Relaxed structures from a DFT study of interstitial O near the interface of SiO2 on Si3N4

They can include metastable forms and reference structures, such as a clean host or a free molecule. Learned potentials proposed many of the starting structures, and made any amorphous part.

A periodic cell (H11N81O76Si97, charge +1, net moment 1 μB), relaxed in r2SCAN:
265
Lattice="11.3 0 0 0 11.3 0 0.0291 0.0511 25.4063" pbc="T T T"
O 6.309 10.129 0.138
Si 6.883 8.612 0.25
N 1.798 6.454 0.302
Si 3.217 9.724 0.307
O 10.52 10.581 0.326
O 8.99 5.903 0.376
N 10.726 7.856 0.433
Si 9.638 2.229 0.659
O 4.986 5.921 0.794
N 4.19 8.357 0.815
O 11.088 2.925 0.924
N 1.676 9.26 0.861
Si 1.159 1.993 1.039
Si 6.12 4.799 1.07
N 3.78 11.135 1.094
N 8.3 3.074 1.245
Si 3.488 3.805 1.283
Si 5.512 10.896 1.278
Si 10.017 6.606 1.407
N 6.263 1.026 1.603
O 2.568 2.515 1.649
N 5.093 3.5 1.708
N 9.269 0.855 1.823
N 6.643 7.952 1.837
Si 1.537 6.106 1.915
Si 10.627 11.11 1.884
Si 7.775 1.578 2.046
N 11.215 5.49 1.976
N 0.684 0.867 2.212
N 2.723 4.939 2.292
N 7.112 5.27 2.422
Si 5.041 8.399 2.367
Si 1.311 9.173 2.552
Si 5.522 2.146 2.71
Si 8.04 3.876 2.748
N 5.216 10.036 2.802
Si 7.415 6.907 2.949
N 9.169 7.074 2.92
H 10.278 9.034 2.943
N 10.991 9.752 2.856
Si 3.768 10.996 2.883
N 1.501 7.517 3.023
N 7.085 2.539 3.384
Si 10.991 4.599 3.422
H 3.679 6.826 3.456
N 2.391 10.156 3.504
N 4.32 1.238 3.636
N 0.888 3.409 3.719
N 9.489 3.841 3.683
N 4.428 7.462 3.687
Si 0.71 1.683 3.812
Si 2.402 4.209 3.799
H 9.7 1.756 3.99
N 10.463 1.274 4.434
N 11.201 5.975 4.63
Si 9.691 6.689 4.559
Si 1.389 6.891 4.649
N 6.863 7.323 4.597
N 2.452 5.63 4.691
N 1.956 1.128 4.898
N 3.473 3.493 4.936
Si 3.529 1.836 5.094
Si 5.274 7.18 5.15
Si 1.895 10.7 5.073
H 7.341 2.453 5.184
N 8.513 5.513 5.201
Si 9.036 3.932 5.392
N 0.328 10.399 5.659
Si 10.28 0.314 5.771
N 8.007 2.679 5.936
Si 3.35 4.935 5.905
N 9.289 7.764 5.867
N 4.888 5.645 6.027
Si 7.816 6.805 5.951
N 1.945 7.693 6.103
H 11.015 4.688 6.217
N 3.074 10.151 6.235
N 8.92 10.689 6.282
H 5.536 10.685 6.423
N 10.306 4.013 6.487
N 5.101 8.268 6.539
N 4.14 1.543 6.714
Si 3.399 8.53 6.745
Si 9.296 9.085 6.883
Si 4.268 11.139 6.982
N 10.779 0.87 7.293
N 2.305 5.108 7.32
Si 0.382 10.665 7.347
N 7.013 6.53 7.432
Si 7.437 2.453 7.533
Si 5.788 5.255 7.455
Si 1.908 6.756 7.572
N 6.044 3.525 7.682
N 7.704 9.144 7.747
Si 7.968 10.879 7.75
N 6.775 0.841 7.933
Si 6.335 8.12 7.86
N 10.773 9.343 7.958
Si 4.64 2.553 8.121
Si 10.253 3.679 8.118
N 1.64 0.17 8.191
N 3.174 7.673 8.277
Si 0.545 1.462 8.45
N 0.587 3.13 8.355
N 8.916 2.644 8.464
Si 1.938 4.083 8.643
N 0.573 6.966 8.606
N 4.212 10.813 8.712
N 3.235 3.108 8.942
N 4.881 5.535 8.869
Si 0.402 8.581 9.128
N 8.874 11.13 9.187
Si 5.654 0.351 9.253
N 10.129 4.877 9.344
Si 4.276 7.015 9.446
H 9.208 5.278 9.466
N 5.601 8.137 9.475
Si 2.618 10.944 9.471
Si 9.394 1.429 9.588
H 5.241 4.974 9.634
N 5.058 1.832 9.727
Si 0.111 5.857 9.813
N 1.704 9.497 9.92
N 11.078 1.205 9.99
N 1.578 4.968 10.147
N 6.455 10.617 10.309
Si 3.54 2.281 10.451
N 2.402 0.946 10.714
Si 8.046 11.141 10.673
N 11.079 8.28 10.764
Si 5.832 9.117 10.867
N 8.431 1.544 10.982
N 10.648 7.021 10.962
N 3.811 6.517 11.051
Si 2.844 5.055 11.342
Si 0.634 0.787 11.399
Si 1.212 9.088 11.528
N 3.608 3.503 11.692
N 4.412 9.156 11.95
O 6.992 8.717 11.97
H 8.777 5.665 12.214
N 8.716 10.704 12.222
N 0.916 10.552 12.306
Si 3.732 7.612 12.392
Si 9.084 1.132 12.488
Si 9.857 6.604 12.5
N 1.945 7.871 12.501
N 10.792 1.526 12.61
O 2.315 5.352 12.858
O 5.522 4.818 12.978
Si 7.416 9.946 13.005
N 6.079 11.089 13.006
O 11.141 5.841 13.127
Si 4.478 3.569 13.242
H 10.068 8.818 13.261
Si 4.605 10.274 13.327
Si 1.306 6.492 13.377
N 9.473 8.003 13.359
O 5.414 2.287 13.48
O 3.246 11.154 13.503
O 8.047 1.631 13.652
Si 1.712 10.7 13.839
Si 6.494 1.192 13.909
N 4.552 7.088 13.897
Si 5.909 5.979 14.039
O 7.341 6.808 14.069
Si 0.108 1.828 14.159
O 1.21 2.999 14.195
O 3.597 3.704 14.634
Si 8.329 8.008 14.647
O 0.873 0.482 14.653
O 1.706 9.384 14.747
N 7.587 9.544 14.675
O 1.351 6.803 14.94
N 4.896 9.622 14.909
O 10.238 2.149 15.198
O 6.365 0.64 15.444
Si 2.25 3.236 15.435
O 6.106 5.131 15.416
Si 4.61 8.023 15.376
Si 6.304 10.311 15.655
Si 1.773 8.126 15.752
O 9.087 7.865 16.06
O 2.455 1.82 16.24
O 5.824 7.468 16.334
O 3.279 7.894 16.269
O 1.517 4.294 16.469
Si 10.211 2.035 16.808
O 10.594 5.891 16.804
Si 6.4 5.989 16.765
O 0.842 8.351 17.021
O 8.731 1.56 17.177
O 0.093 1.066 17.313
O 7.925 6.036 17.31
Si 9.357 6.821 17.269
O 6.174 10.067 17.256
Si 1.695 0.961 17.436
Si 0.209 4.688 17.395
O 10.478 3.457 17.487
O 1.961 10.652 17.608
O 5.534 5.263 17.877
Si 1.21 9.352 18.253
O 4.711 2.874 18.356
Si 7.984 1.834 18.579
O 7.309 3.309 18.619
O 4.37 0.238 18.748
O 9.701 7.52 18.7
Si 5.826 10.843 18.65
O 6.822 0.775 18.772
O 2.278 1.701 18.753
Si 5.834 3.967 18.788
O 11.063 9.785 18.834
O 0.59 5.087 18.899
Si 3.854 1.733 19.128
O 2.092 8.476 19.307
Si 9.959 8.864 19.593
O 9.078 1.515 19.717
O 8.527 9.573 19.783
O 6.008 9.887 19.951
O 3.832 6.553 20.229
O 5.738 4.596 20.263
Si 0.74 4.977 20.507
Si 2.516 7.474 20.529
O 3.979 2.176 20.673
O 1.852 3.826 20.732
O 1.307 6.449 20.94
Si 7.349 9.865 20.874
Si 4.83 5.618 21.127
O 10.576 8.733 21.095
Si 8.973 1.003 21.252
O 10.654 4.548 21.291
O 7.665 0.045 21.503
Si 3.143 3.262 21.526
O 10.241 0.07 21.618
O 2.926 8.436 21.773
O 8.945 2.42 22.041
O 3.969 4.569 22.027
O 5.792 6.554 21.996
O 7.257 8.733 22.029
Si 10.839 9.965 22.15
O 1.126 10.262 22.349
Si 10.04 3.553 22.46
O 2.657 2.428 22.797
Si 6.818 7.413 22.885
O 11.274 2.659 22.982
Si 2.194 9.215 22.97
O 8.105 6.495 23.277
O 10.128 9.473 23.509
Si 1.399 2.905 23.66
O 9.344 4.33 23.707
O 1.448 4.59 23.728
O 1.262 8.156 23.778
O 3.685 6.543 23.989
O 3.224 9.838 24.067
Si 8.333 5.366 24.434
N 6.121 7.775 24.407
Si 2.549 5.483 24.538
H 9.554 1.775 24.701
O 1.497 1.843 24.887
O 6.914 4.773 25.008
O 3.373 4.218 25.143
Si 4.703 7.161 25.127
Si 9.968 9.262 25.094
Si 1.076 7.979 25.365
O 8.454 8.878 25.373

A periodic cell (H11N81O76Si97, charge +2), relaxed in r2SCAN:
265
Lattice="11.3 0 0 0 11.3 0 0.0291 0.0511 25.4063" pbc="T T T"
O 6.309 10.123 0.132
Si 6.89 8.609 0.242
N 1.806 6.452 0.299
Si 3.217 9.719 0.293
O 10.532 10.578 0.317
O 8.985 5.898 0.383
N 10.731 7.856 0.433
Si 9.649 2.226 0.646
O 4.99 5.927 0.802
N 4.192 8.353 0.81
O 11.088 2.931 0.935
N 1.682 9.253 0.862
Si 1.159 1.998 1.038
Si 6.115 4.794 1.058
N 3.781 11.128 1.095
N 8.302 3.06 1.227
Si 3.489 3.802 1.281
Si 5.513 10.893 1.266
Si 10.024 6.603 1.394
N 6.261 1.02 1.6
O 2.567 2.516 1.657
N 5.094 3.497 1.708
N 9.277 0.85 1.833
N 6.646 7.955 1.844
Si 1.548 6.108 1.911
Si 10.638 11.104 1.868
Si 7.776 1.568 2.03
N 11.223 5.498 1.977
N 0.68 0.872 2.217
N 2.73 4.94 2.295
N 7.113 5.258 2.415
Si 5.038 8.388 2.361
Si 1.317 9.17 2.55
Si 5.525 2.144 2.706
Si 8.042 3.863 2.721
N 5.208 10.03 2.791
Si 7.422 6.89 2.926
N 9.169 7.061 2.928
H 10.282 9.033 2.927
N 10.996 9.752 2.855
Si 3.765 11.004 2.882
N 1.513 7.518 3.025
N 7.094 2.531 3.373
Si 10.994 4.611 3.419
H 3.698 6.805 3.45
N 2.392 10.159 3.502
N 4.323 1.238 3.635
N 0.886 3.42 3.728
N 9.479 3.872 3.673
N 4.445 7.444 3.688
H 9.689 1.543 3.844
Si 0.707 1.694 3.812
Si 2.406 4.213 3.8
N 10.457 1.313 4.454
N 11.209 5.985 4.636
Si 9.709 6.714 4.562
N 6.88 7.235 4.609
N 2.459 5.634 4.694
Si 1.402 6.898 4.651
N 1.953 1.132 4.896
N 3.469 3.492 4.942
Si 3.53 1.835 5.095
Si 1.895 10.704 5.07
H 7.343 2.419 5.177
Si 5.269 7.135 5.155
N 8.566 5.51 5.281
Si 9.037 3.88 5.366
N 0.331 10.394 5.656
Si 10.281 0.311 5.764
N 7.998 2.664 5.932
Si 3.338 4.929 5.916
N 9.284 7.782 5.866
N 4.884 5.632 6.042
Si 7.834 6.813 5.996
N 1.944 7.7 6.105
H 10.99 4.736 6.211
N 3.083 10.153 6.225
N 8.919 10.694 6.278
H 5.539 10.661 6.432
N 10.284 4.059 6.498
N 5.106 8.243 6.532
N 4.152 1.537 6.705
Si 3.393 8.534 6.741
Si 9.306 9.101 6.898
Si 4.273 11.138 6.987
N 10.785 0.877 7.275
N 2.296 5.118 7.321
Si 0.386 10.665 7.345
Si 7.427 2.451 7.535
Si 5.786 5.249 7.479
N 7.012 6.53 7.452
Si 1.897 6.769 7.584
N 6.039 3.523 7.681
N 7.705 9.147 7.744
Si 7.966 10.887 7.752
N 6.772 0.843 7.931
Si 6.344 8.121 7.891
N 10.768 9.349 7.951
Si 4.63 2.549 8.122
Si 10.228 3.71 8.147
N 1.643 0.181 8.18
N 0.565 3.15 8.317
N 3.189 7.674 8.268
Si 0.542 1.47 8.437
N 8.91 2.657 8.459
N 0.571 6.979 8.618
Si 1.933 4.099 8.651
N 4.21 10.815 8.71
N 3.214 3.096 8.925
N 4.875 5.534 8.882
Si 0.371 8.595 9.16
N 8.877 11.144 9.182
Si 5.649 0.352 9.261
N 10.13 4.893 9.362
Si 4.277 7.016 9.466
N 5.6 8.14 9.483
Si 2.612 10.948 9.472
Si 9.391 1.443 9.594
H 5.218 4.965 9.65
H 9.205 5.239 9.587
N 5.05 1.837 9.721
Si 0.109 5.887 9.854
N 1.707 9.506 9.906
N 11.083 1.23 9.977
N 1.582 4.968 10.138
N 6.46 10.616 10.299
Si 3.533 2.288 10.454
N 2.396 0.954 10.704
Si 8.047 11.145 10.68
N 11.072 8.312 10.775
Si 5.831 9.123 10.885
N 8.429 1.552 10.98
N 10.628 7.017 10.964
N 3.804 6.522 11.058
Si 0.634 0.784 11.404
Si 2.837 5.058 11.351
Si 1.202 9.074 11.523
N 3.609 3.51 11.685
O 7 8.724 11.967
N 4.412 9.159 11.951
H 8.772 5.657 12.229
N 8.718 10.715 12.221
N 0.924 10.553 12.293
Si 3.725 7.618 12.407
Si 9.085 1.142 12.492
Si 9.848 6.614 12.487
N 1.946 7.871 12.505
N 10.795 1.533 12.599
O 2.288 5.348 12.853
O 5.516 4.827 12.975
Si 7.424 9.946 13.014
N 6.085 11.09 12.999
Si 4.481 3.574 13.244
O 11.116 5.86 13.167
H 10.059 8.824 13.25
N 9.453 8.017 13.344
Si 4.609 10.28 13.332
Si 1.289 6.496 13.386
O 5.414 2.288 13.464
O 3.249 11.16 13.494
O 8.045 1.642 13.647
Si 1.716 10.7 13.833
Si 6.493 1.196 13.906
N 4.546 7.093 13.902
Si 5.907 5.984 14.043
O 7.333 6.817 14.071
Si 0.109 1.829 14.157
O 1.21 3 14.192
O 0.871 0.48 14.641
O 3.596 3.705 14.628
Si 8.331 8.01 14.648
O 1.716 9.386 14.74
N 7.59 9.551 14.681
O 1.372 6.804 14.947
N 4.901 9.627 14.909
O 10.231 2.139 15.189
O 6.363 0.646 15.439
Si 2.25 3.236 15.435
O 6.101 5.133 15.417
Si 4.611 8.029 15.384
Si 6.307 10.317 15.659
Si 1.779 8.133 15.755
O 9.095 7.866 16.055
O 2.457 1.817 16.233
O 5.828 7.471 16.335
O 3.283 7.911 16.282
O 1.519 4.291 16.468
Si 10.207 2.033 16.801
O 10.604 5.897 16.805
Si 6.404 5.991 16.766
O 0.84 8.361 17.017
O 8.73 1.553 17.177
O 0.094 1.07 17.305
O 7.931 6.036 17.302
Si 9.362 6.822 17.264
O 6.176 10.073 17.258
Si 1.696 0.965 17.433
Si 0.208 4.686 17.39
O 10.47 3.46 17.47
O 1.963 10.657 17.61
O 5.541 5.269 17.883
Si 1.209 9.358 18.251
O 4.713 2.878 18.354
Si 7.984 1.834 18.578
O 7.313 3.31 18.617
O 4.368 0.241 18.747
O 2.278 1.71 18.748
O 9.701 7.522 18.697
Si 5.824 10.847 18.652
O 6.823 0.776 18.782
Si 5.838 3.968 18.786
O 11.064 9.79 18.837
O 0.588 5.071 18.9
Si 3.853 1.736 19.123
O 2.089 8.477 19.305
Si 9.959 8.865 19.587
O 9.078 1.52 19.72
O 8.527 9.575 19.785
O 6.004 9.887 19.952
O 3.834 6.553 20.228
O 5.738 4.59 20.266
Si 0.737 4.973 20.505
Si 2.515 7.47 20.519
O 3.978 2.175 20.671
O 1.841 3.818 20.749
O 1.308 6.444 20.937
Si 7.346 9.867 20.87
Si 4.828 5.612 21.123
O 10.575 8.733 21.092
Si 8.967 1.004 21.251
O 10.651 4.549 21.298
O 7.663 0.044 21.508
Si 3.143 3.259 21.525
O 10.236 0.074 21.626
O 2.925 8.432 21.769
O 8.939 2.418 22.05
O 3.963 4.571 22.029
O 5.789 6.544 22.004
O 7.255 8.734 22.031
Si 10.834 9.967 22.139
O 1.12 10.264 22.355
Si 10.037 3.549 22.455
O 2.664 2.426 22.804
Si 6.822 7.409 22.872
O 11.269 2.653 22.988
Si 2.191 9.215 22.956
O 8.11 6.497 23.281
O 10.124 9.466 23.504
Si 1.398 2.898 23.652
O 9.348 4.321 23.719
O 1.444 4.582 23.74
O 1.265 8.155 23.776
O 3.689 6.539 23.986
O 3.224 9.835 24.062
Si 8.335 5.362 24.426
N 6.131 7.767 24.409
Si 2.553 5.476 24.529
H 9.576 1.748 24.698
O 1.494 1.841 24.89
O 6.915 4.77 25.007
O 3.384 4.22 25.145
Si 4.708 7.154 25.117
Si 9.973 9.26 25.082
Si 1.08 7.972 25.357
O 8.464 8.885 25.402

A periodic cell (H11N81O76Si97), relaxed in r2SCAN:
265
Lattice="11.3 0 0 0 11.3 0 0.0291 0.0511 25.4063" pbc="T T T"
O 6.298 10.138 0.124
Si 6.87 8.619 0.235
N 1.79 6.461 0.334
Si 3.213 9.718 0.288
O 10.506 10.587 0.315
O 8.965 5.928 0.379
N 10.715 7.862 0.43
Si 9.635 2.25 0.678
O 4.985 5.924 0.796
N 4.186 8.361 0.807
O 11.094 2.936 0.918
N 1.672 9.261 0.857
Si 1.162 2.004 1.053
Si 6.115 4.802 1.091
N 3.773 11.14 1.066
N 8.31 3.1 1.284
Si 3.476 3.825 1.326
Si 5.508 10.914 1.266
Si 10.002 6.619 1.41
N 6.265 1.042 1.602
O 2.559 2.533 1.68
N 5.084 3.514 1.73
N 9.262 0.865 1.818
N 6.628 7.964 1.822
Si 10.619 11.124 1.878
N 11.197 5.503 1.99
Si 1.521 6.127 1.955
Si 7.776 1.596 2.064
N 0.678 0.876 2.213
N 2.712 4.961 2.332
N 7.106 5.283 2.434
Si 5.031 8.416 2.365
Si 1.303 9.188 2.559
Si 5.519 2.154 2.72
Si 8.038 3.893 2.796
N 10.981 9.765 2.845
N 5.205 10.057 2.786
Si 7.395 6.928 2.949
N 9.15 7.115 2.898
H 10.268 9.048 2.939
Si 3.755 11.018 2.869
N 1.476 7.539 3.063
N 7.078 2.544 3.403
Si 10.979 4.614 3.446
H 3.626 6.883 3.458
N 2.383 10.179 3.495
N 4.306 1.262 3.626
N 0.878 3.425 3.737
N 9.492 3.845 3.73
N 4.404 7.485 3.679
Si 0.709 1.694 3.822
Si 2.383 4.242 3.847
H 9.723 1.868 4.079
N 10.462 1.281 4.433
Si 9.662 6.72 4.532
N 11.165 5.994 4.631
N 6.828 7.383 4.578
N 2.418 5.669 4.729
Si 1.345 6.92 4.715
N 1.959 1.139 4.895
N 3.435 3.523 4.988
Si 3.524 1.86 5.099
N 8.442 5.553 5.109
Si 5.243 7.206 5.15
Si 1.894 10.711 5.082
H 7.416 2.462 5.188
Si 9.034 4.019 5.45
N 0.328 10.405 5.656
Si 10.282 0.305 5.762
N 9.275 7.774 5.846
N 8.065 2.708 5.947
Si 7.79 6.844 5.919
Si 3.311 4.987 5.958
N 4.872 5.663 6.013
N 1.85 7.703 6.203
N 3.076 10.142 6.222
N 8.92 10.677 6.249
H 10.865 4.995 6.352
H 5.554 10.676 6.402
N 5.064 8.273 6.545
N 10.186 4.301 6.643
N 4.175 1.535 6.68
Si 3.355 8.523 6.785
Si 9.302 9.083 6.886
Si 4.283 11.131 6.957
N 10.741 0.857 7.293
N 2.282 5.174 7.37
Si 5.796 5.269 7.427
N 7.008 6.549 7.394
Si 0.365 10.643 7.362
Si 7.471 2.49 7.536
N 6.066 3.542 7.644
Si 1.826 6.798 7.735
N 7.695 9.157 7.724
Si 7.974 10.892 7.717
Si 6.331 8.132 7.841
N 6.799 0.871 7.905
N 10.771 9.29 7.941
N 1.639 0.214 8.131
Si 4.677 2.551 8.086
Si 10.261 3.802 8.237
N 0.596 3.164 8.268
N 3.166 7.695 8.317
Si 0.538 1.5 8.391
N 8.936 2.719 8.48
Si 1.965 4.071 8.634
N 4.219 10.846 8.685
N 4.901 5.543 8.842
N 3.276 3.1 8.886
N 0.586 6.959 8.943
N 8.893 11.145 9.145
Si 5.665 0.372 9.227
Si 0.247 8.617 9.298
Si 4.301 7.021 9.43
Si 2.601 10.982 9.426
Si 9.405 1.451 9.541
N 5.625 8.143 9.45
N 10.228 4.859 9.591
H 5.273 4.986 9.604
N 5.102 1.859 9.711
N 11.084 1.27 9.947
N 1.703 9.561 9.863
H 9.371 4.843 10.124
N 1.713 4.838 10.171
Si 0.251 5.748 10.208
N 6.474 10.632 10.266
Si 3.576 2.311 10.425
Si 8.056 11.16 10.627
N 2.411 1.013 10.66
Si 5.882 9.129 10.829
N 8.397 1.572 10.905
N 10.91 8.707 10.889
N 3.872 6.515 11.027
H 8.81 7.058 11.048
Si 0.633 0.874 11.359
Si 2.936 5.048 11.35
Si 1.182 9.238 11.463
N 3.683 3.509 11.718
N 11.184 6.275 11.843
Si 9.986 7.561 11.77
O 7.06 8.739 11.916
N 4.492 9.178 11.901
N 8.704 10.764 12.191
Si 3.775 7.654 12.316
N 0.956 10.703 12.271
Si 9.026 1.184 12.416
N 2.051 8.058 12.411
N 10.721 1.55 12.551
O 2.275 5.486 12.781
O 5.656 4.767 12.935
Si 1.165 6.656 12.939
Si 7.457 9.945 12.983
N 6.115 11.072 13.002
Si 4.564 3.575 13.251
N 9.636 8.199 13.32
Si 4.652 10.25 13.296
O 5.382 2.235 13.537
H 10.202 9.023 13.506
O 3.322 11.149 13.474
O 7.998 1.72 13.573
N 4.677 7.08 13.761
Si 1.76 10.829 13.76
Si 6.505 1.169 13.91
Si 6.041 5.999 13.919
O 7.488 6.791 13.903
O 1.468 3.391 14.09
Si 11.155 1.729 14.159
O 1.125 0.802 14.492
O 0.838 6.957 14.511
Si 8.445 7.983 14.529
O 0.084 3.307 14.572
N 7.599 9.481 14.643
O 3.728 3.787 14.68
O 1.497 9.552 14.695
N 4.886 9.586 14.9
O 10.008 1.341 15.211
Si 4.536 7.962 15.247
O 6.229 5.205 15.332
O 6.419 0.58 15.436
Si 1.527 8.116 15.438
Si 2.365 3.373 15.497
Si 6.325 10.243 15.631
O 3.047 7.717 15.808
O 9.144 7.812 15.973
O 2.456 1.932 16.281
O 5.632 7.437 16.354
O 1.57 4.385 16.527
Si 6.353 6.011 16.725
Si 10.146 1.792 16.759
O 10.542 5.848 16.842
O 0.803 8.317 16.859
O 10.392 3.349 17.051
Si 9.33 6.83 17.242
O 8.708 1.394 17.311
Si 0.117 4.57 17.299
O 7.847 6.149 17.345
O 6.225 10.049 17.253
O 0.125 1.046 17.387
Si 1.727 0.956 17.419
O 1.988 10.628 17.486
O 5.499 5.155 17.757
Si 1.222 9.306 18.087
O 4.724 2.799 18.366
O 7.311 3.281 18.608
Si 7.962 1.798 18.664
Si 5.827 3.93 18.743
O 9.695 7.546 18.665
O 11.105 9.757 18.743
Si 5.853 10.788 18.658
O 4.382 0.158 18.769
O 2.308 1.613 18.777
O 6.792 0.754 18.897
O 0.35 4.729 18.88
Si 3.879 1.657 19.151
O 2.098 8.418 19.154
Si 10.001 8.881 19.549
O 9.05 1.562 19.823
O 8.582 9.611 19.787
O 6.048 9.812 19.946
O 5.734 4.623 20.192
O 3.803 6.532 20.172
Si 0.665 4.86 20.45
Si 2.455 7.426 20.409
O 3.986 2.136 20.689
O 1.836 3.779 20.727
O 1.232 6.377 20.712
Si 7.384 9.831 20.876
Si 4.814 5.618 21.075
O 10.634 8.756 21.05
Si 8.957 0.985 21.332
O 10.625 4.494 21.337
Si 3.141 3.241 21.514
O 10.248 0.069 21.646
O 7.667 11.299 21.554
O 2.805 8.367 21.694
O 3.97 4.559 21.975
O 5.758 6.56 21.963
O 7.299 8.682 22.014
Si 10.853 9.958 22.147
O 8.925 2.375 22.166
O 1.133 10.257 22.376
Si 10.033 3.517 22.525
O 2.672 2.438 22.811
Si 6.806 7.382 22.871
Si 2.176 9.159 22.945
O 11.287 2.639 23.023
O 8.07 6.436 23.262
O 10.133 9.444 23.494
Si 1.417 2.91 23.682
O 1.451 4.595 23.739
O 9.358 4.319 23.765
O 1.249 8.115 23.777
O 3.672 6.536 23.998
O 3.227 9.77 24.037
N 6.112 7.772 24.39
Si 8.318 5.351 24.455
Si 2.536 5.489 24.57
H 9.531 1.802 24.721
O 1.53 1.851 24.907
O 6.903 4.752 25.026
Si 4.698 7.16 25.128
Si 9.961 9.265 25.085
O 3.354 4.226 25.181
O 8.441 8.886 25.345
Si 1.067 7.977 25.373
